Relaxed crystal structures

Ca7Bi3O2 (Cmmm), relaxed in rev-vdW-DF2:
{"group": "Cmmm", "cell": {"a": 4.814, "b": 26.145, "c": 4.669}, "sites": [["Ca", "2a", 0, 0, 0], ["Ca", "4i", 0, 0.199, 0], ["Ca", "4i", 0, 0.4046, 0], ["Ca", "4j", 0, 0.0962, 0.5], ["Bi", "2c", 0.5, 0, 0.5], ["Bi", "4j", 0, 0.3153, 0.5], ["O", "4i", 0, 0.0903, 0]]}

Ca4BiO3 (P63/mmc), relaxed in rev-vdW-DF2:
{"group": "P6_3/mmc", "cell": {"a": 3.508, "c": 26.039}, "sites": [["Ca", "4f", "1/3", "2/3", 0.0513], ["Ca", "4e", 0, 0, 0.154], ["Bi", "2c", "1/3", "2/3", 0.25], ["O", "2a", 0, 0, 0], ["O", "4f", "2/3", "1/3", 0.1053]]}

Ca4O3 (R-3m), relaxed in rev-vdW-DF2:
{"group": "R-3m", "cell": {"a": 3.439, "c": 34.194}, "sites": [["Ca", "6c", 0, 0, 0.3733], ["Ca", "6c", 0, 0, 0.1203], ["O", "3a", 0, 0, 0], ["O", "6c", 0, 0, 0.2528]]}

Ca5BiO5 (P4/mmm), relaxed in rev-vdW-DF2:
{"group": "P4/mmm", "cell": {"a": 3.36, "c": 15.35}, "sites": [["Bi", "1a", 0, 0, 0], ["O", "2g", 0, 0, 0.1907], ["Ca", "2h", 0.5, 0.5, 0.1855], ["Ca", "2g", 0, 0, 0.3435], ["O", "2h", 0.5, 0.5, 0.3425], ["O", "1b", 0, 0, 0.5], ["Ca", "1d", 0.5, 0.5, 0.5]]}

Ca6BiO6 (I4/mmm), relaxed in rev-vdW-DF2:
{"group": "I4/mmm", "cell": {"a": 3.37, "c": 35.197}, "sites": [["Bi", "2a", 0, 0, 0], ["O", "4e", 0, 0, 0.0812], ["Ca", "4e", 0, 0, 0.1478], ["O", "4e", 0, 0, 0.216], ["Ca", "4e", 0, 0, 0.2841], ["O", "4e", 0, 0, 0.3527], ["Ca", "4e", 0, 0, 0.4211]]}

Ca5Bi2O5 (P4/mmm), relaxed in rev-vdW-DF2:
{"group": "P4/mmm", "cell": {"a": 3.349, "c": 18.763}, "sites": [["Bi", "2g", 0, 0, 0.082], ["O", "2g", 0, 0, 0.2469], ["Ca", "2h", 0.5, 0.5, 0.2432], ["Ca", "2g", 0, 0, 0.3718], ["O", "2h", 0.5, 0.5, 0.3709], ["O", "1b", 0, 0, 0.5], ["Ca", "1d", 0.5, 0.5, 0.5]]}

CaBi2 (Cmcm), relaxed in rev-vdW-DF2:
{"group": "Cmcm", "cell": {"a": 4.734, "b": 17.017, "c": 4.558}, "sites": [["Ca", "4c", 0, 0.0983, 0.25], ["Bi", "4c", 0, 0.4341, 0.25], ["Bi", "4c", 0, 0.7419, 0.25]]}

Ca11Bi2O11 (I4/mmm), relaxed in rev-vdW-DF2:
{"group": "I4/mmm", "cell": {"a": 3.366, "c": 65.785}, "sites": [["O", "2a", 0, 0, 0], ["Ca", "2b", 0, 0, 0.5], ["Ca", "4e", 0, 0, 0.0365], ["O", "4e", 0, 0, 0.0721], ["Bi", "4e", 0, 0, 0.1159], ["O", "4e", 0, 0, 0.1597], ["Ca", "4e", 0, 0, 0.1953], ["O", "4e", 0, 0, 0.2318], ["Ca", "4e", 0, 0, 0.2683], ["O", "4e", 0, 0, 0.305], ["Ca", "4e", 0, 0, 0.3415], ["Ca", "4e", 0, 0, 0.4267], ["O", "4e", 0, 0, 0.4633]]}

Ca11Bi2O11 (Pmna), relaxed in rev-vdW-DF2:
{"group": "Pmna", "cell": {"a": 4.764, "b": 33.276, "c": 4.765}, "sites": [["Bi", "4h", 0, 0.0462, 0.0306], ["O", "4h", 0, 0.1413, 0.0008], ["Ca", "4h", 0, 0.1393, 0.5005], ["Ca", "4h", 0, 0.2114, 0.0002], ["O", "4h", 0, 0.211, 0.5003], ["O", "4h", 0, 0.2837, 0.0001], ["Ca", "4h", 0, 0.2835, 0.5001], ["Ca", "4h", 0, 0.3557, 0], ["O", "4h", 0, 0.3557, 0.5], ["O", "4h", 0, 0.4279, 0], ["Ca", "4h", 0, 0.4278, 0.5], ["Ca", "2d", 0, 0.5, 0], ["O", "2c", 0, 0.5, 0.5]]}

Ca11Bi2O11 (I4/mmm), relaxed in rev-vdW-DF2:
{"group": "I4/mmm", "cell": {"a": 3.374, "c": 64.698}, "sites": [["Ca", "2a", 0, 0, 0], ["O", "2b", 0, 0, 0.5], ["O", "4e", 0, 0, 0.0371], ["Ca", "4e", 0, 0, 0.0742], ["O", "4e", 0, 0, 0.1112], ["Ca", "4e", 0, 0, 0.1483], ["O", "4e", 0, 0, 0.1844], ["Bi", "4e", 0, 0, 0.229], ["Ca", "4e", 0, 0, 0.3144], ["O", "4e", 0, 0, 0.3514], ["Ca", "4e", 0, 0, 0.3887], ["O", "4e", 0, 0, 0.4258], ["Ca", "4e", 0, 0, 0.4629]]}

Ca11Bi2O11 (C2/m), relaxed in rev-vdW-DF2:
{"group": "C2/m", "cell": {"a": 4.761, "b": 4.761, "c": 33.125, "beta": 90.17}, "sites": [["Bi", "4i", 0.9943, 0, 0.0465], ["O", "4i", 0.9924, 0, 0.1395], ["Ca", "4i", 0.4924, 0, 0.1374], ["Ca", "4i", 0.9939, 0, 0.21], ["O", "4i", 0.4939, 0, 0.2095], ["O", "4i", 0.9954, 0, 0.2826], ["Ca", "4i", 0.4954, 0, 0.2824], ["Ca", "4i", 0.9969, 0, 0.355], ["O", "4i", 0.4969, 0, 0.355], ["O", "4i", 0.9985, 0, 0.4275], ["Ca", "4i", 0.4985, 0, 0.4275], ["Ca", "2c", 0, 0, 0.5], ["O", "2d", 0, 0.5, 0.5]]}
